Relaxed structures: CaI2 on HfS3

In the stack, the two sheets are strained by up to about 3% to share a cell.

The stack (Ca8Hf16I16S48), relaxed in r2SCAN+rVV10:
88
Lattice="11.888 0 0 -1.9011 12.0268 0 0 0 27.008" pbc="T T F"
S 1.174 0.328 6.984
S 5.281 0.693 6.972
S 9.852 1.831 6.985
S 2.071 2.197 6.972
S 6.643 3.334 6.984
S 10.749 3.699 6.972
S 3.433 4.838 6.984
S 7.54 5.202 6.972
S 0.224 6.341 6.983
S 4.33 6.706 6.971
S 8.902 7.845 6.983
S 1.12 8.21 6.971
S 5.692 9.348 6.984
S 9.799 9.713 6.971
S 2.483 10.852 6.984
S 6.589 11.217 6.972
Hf 3.231 0.517 8.545
Hf 0.021 2.02 8.546
Hf 8.699 3.523 8.546
Hf 5.489 5.026 8.544
Hf 2.28 6.53 8.545
Hf -0.929 8.034 8.544
Hf 7.749 9.536 8.545
Hf 4.54 11.04 8.545
S 7.574 1.269 9.464
S 4.362 2.771 9.462
S 1.153 4.275 9.461
S 9.833 5.78 9.456
S 6.62 7.278 9.453
S 3.413 8.786 9.454
S 0.204 10.292 9.456
S 8.879 11.791 9.462
S 1.629 1.269 10.415
S 10.307 2.773 10.414
S 7.096 4.275 10.414
S 3.886 5.777 10.412
S 0.679 7.284 10.411
S 9.357 8.787 10.411
S 6.147 10.291 10.412
S 2.939 11.796 10.414
Hf 9.177 0.517 11.334
Hf 5.967 2.021 11.331
Hf 2.751 3.521 11.329
Hf -0.455 5.031 11.328
Hf 8.223 6.528 11.32
Hf 5.013 8.029 11.319
Hf 1.811 9.545 11.32
Hf -1.403 11.042 11.326
S 7.072 8.227 12.845
S 7.125 0.333 12.903
S 11.234 0.699 12.897
S 3.919 1.837 12.904
S 8.019 2.203 12.906
S 0.69 3.342 12.894
S 4.8 3.713 12.884
S 9.372 4.842 12.879
S 1.597 5.207 12.904
S 6.173 6.362 12.918
S 10.271 6.709 12.905
S 2.953 7.852 12.875
S -0.245 9.34 12.854
S 3.867 9.712 12.893
S 8.434 10.859 12.911
S 0.644 11.213 12.918
I 9.629 0.684 16.474
I 1.971 2.186 16.47
I 6.201 3.687 16.476
I 10.424 5.189 16.496
I 2.747 6.691 16.497
I 6.961 8.2 16.51
I -0.715 9.71 16.503
I 3.506 11.213 16.479
Ca 0.308 0.174 18.232
Ca 4.529 1.673 18.229
Ca 8.75 3.174 18.232
Ca 1.086 4.676 18.235
Ca 5.302 6.179 18.236
Ca 9.525 7.685 18.239
Ca 1.858 9.191 18.235
Ca 6.072 10.697 18.233
I 7.09 1.162 19.981
I 11.31 2.664 19.98
I 3.644 4.167 19.981
I 7.864 5.67 19.98
I 0.196 7.176 19.981
I 4.416 8.68 19.981
I 8.635 10.184 19.98
I 0.968 11.687 19.981
